Relaxed structures: Y4PdS2

One point defect at a time was put into Y4PdS2: Pd vacancy; C interstitial. The perfect cell has 28 atoms. Its lattice was held, and the atoms relaxed.

Y4PdS2 (Cmcm), relaxed in r2SCAN:
{"group": "Cmcm", "cell": {"a": 3.826, "b": 12.762, "c": 13.693}, "sites": [["Pd", "4c", 0, 0.1091, 0.25], ["S", "8f", 0, 0.3615, 0.0611], ["Y", "4a", 0, 0, 0], ["Y", "4c", 0, 0.4454, 0.25], ["Y", "8f", 0, 0.2803, 0.6232]]}

Y4PdS2 (started in Cmcm), relaxed in PBEsol (doubtful: it relaxed to a cell whose proportions differ from the given one's by over 8%):
{"group": "P2_1/m", "cell": {"a": 3.782, "b": 13.523, "c": 6.558, "beta": 106.76}, "sites": [["Pd", "2e", 0.1092, 0.75, 0.2186], ["S", "4f", 0.3616, 0.5628, 0.7231], ["Y", "2a", 0, 0, 0], ["Y", "2e", 0.4447, 0.75, 0.8895], ["Y", "4f", 0.2809, 0.1212, 0.5617]]}

A neutral Pd vacancy in Y4PdS2 (Cmcm), 28-atom cell, relaxed in r2SCAN:
27
Lattice="1.9128 6.381 0 -7.6512 0 0 3.8256 0 13.6929" pbc="T T T"
Y 1.916 6.377 0.032
S -0.008 4.614 0.84
S -3.819 4.608 0.856
Y -5.753 2.833 1.683
Y -1.901 2.825 1.691
Pd 0.001 1.39 3.423
Y -3.787 5.733 3.423
Y -0.022 5.694 3.423
Y -1.901 2.825 5.155
Y 1.898 2.833 5.163
S -3.819 4.608 5.99
S -0.008 4.614 6.007
Y 1.916 6.377 6.814
Y -1.916 6.333 6.963
S -1.904 1.767 7.679
S 1.903 1.764 7.68
Y -3.831 3.565 8.518
Y 0.004 3.571 8.53
Pd -1.913 4.987 10.24
Y -1.914 0.698 10.27
Y 1.912 0.698 10.269
Pd 1.912 4.987 10.299
Y -0.005 3.565 12.021
Y 3.83 3.571 12.01
S -1.923 1.764 12.86
S 1.921 1.767 12.86
Y 1.909 6.333 13.576

A neutral Pd vacancy in Y4PdS2 (Cmcm), 28-atom cell, relaxed in PBEsol (doubtful: it relaxed to a cell whose proportions differ from the given one's by over 8%):
27
Lattice="1.8909 6.2798 0 -7.5634 0 0 3.7817 0 13.5231" pbc="T T T"
Y 1.894 6.273 0.025
S -3.773 4.537 0.876
S -0.011 4.544 0.852
Y -5.691 2.784 1.64
Y -1.876 2.768 1.644
Pd 0 1.369 3.381
Y -3.74 5.644 3.381
Y -0.018 5.596 3.381
Y -1.876 2.768 5.118
Y 1.872 2.784 5.122
S -3.773 4.537 5.886
S -0.011 4.544 5.909
Y 1.894 6.273 6.736
Y -1.895 6.228 6.881
S -1.885 1.738 7.603
S 1.883 1.736 7.601
Y -3.786 3.519 8.382
Y 0.004 3.522 8.395
Y -1.892 0.694 10.143
Y 1.89 0.694 10.141
Pd -1.892 4.904 10.121
Pd 1.89 4.904 10.164
Y -0.005 3.519 11.902
Y 3.785 3.522 11.89
S -1.899 1.736 12.684
S 1.897 1.738 12.682
Y 1.887 6.228 13.403

A neutral C interstitial in Y4PdS2 (Cmcm), 28-atom cell, relaxed in r2SCAN:
29
Lattice="1.9128 6.381 0 -7.6512 0 0 3.8256 0 13.6929" pbc="T T T"
Y -3.826 0.171 -0.001
Y 0.023 0.22 0.122
S -3.826 4.784 0.889
S 0.021 4.792 0.892
Y -5.728 2.959 1.719
Y -1.899 2.959 1.725
Pd 0.014 1.429 3.309
Pd -3.816 1.46 3.395
Y -3.803 5.718 3.478
Y 0 5.722 3.478
Y -1.895 2.742 5.154
Y 1.92 2.738 5.168
S -3.804 4.538 5.989
S 0.002 4.552 5.99
Y 1.934 6.245 6.933
Y -1.913 6.269 6.95
S -1.901 1.639 7.696
S 1.923 1.662 7.709
Y -3.775 3.455 8.479
Y -0.029 3.459 8.479
Pd 1.926 4.947 9.674
Pd -1.903 5.082 10.169
Y -1.771 0.704 10.433
Y 1.794 0.688 10.417
C 1.922 5.582 11.663
Y 0.1 3.888 12.007
Y 3.746 3.895 12.021
S -1.92 2.007 12.872
S 1.945 1.974 12.887

A neutral C interstitial in Y4PdS2 (Cmcm), 28-atom cell, relaxed in PBEsol (doubtful: it relaxed to a cell whose proportions differ from the given one's by over 8%):
29
Lattice="1.8909 6.2798 0 -7.5634 0 0 3.7817 0 13.5231" pbc="T T T"
Y -3.781 0.19 0.014
Y 0.025 0.223 0.104
S -3.777 4.719 0.892
S 0.018 4.724 0.891
Y -5.663 2.919 1.67
Y -1.875 2.917 1.676
Pd -3.773 1.438 3.341
Pd 0.015 1.414 3.293
Y -3.762 5.619 3.434
Y 0.003 5.627 3.433
Y -1.875 2.678 5.12
Y 1.897 2.677 5.135
S -3.764 4.454 5.898
S 0.003 4.473 5.897
Y -1.896 6.166 6.847
Y 1.913 6.152 6.825
S -1.882 1.594 7.628
S 1.899 1.632 7.647
Y -3.721 3.399 8.354
Y -0.043 3.403 8.35
Pd 1.902 4.857 9.564
Pd -1.88 4.986 10.051
Y -1.758 0.697 10.305
Y 1.778 0.688 10.29
C 1.901 5.508 11.509
Y 0.094 3.828 11.888
Y 3.712 3.835 11.895
S 1.922 1.949 12.705
S -1.894 1.988 12.686
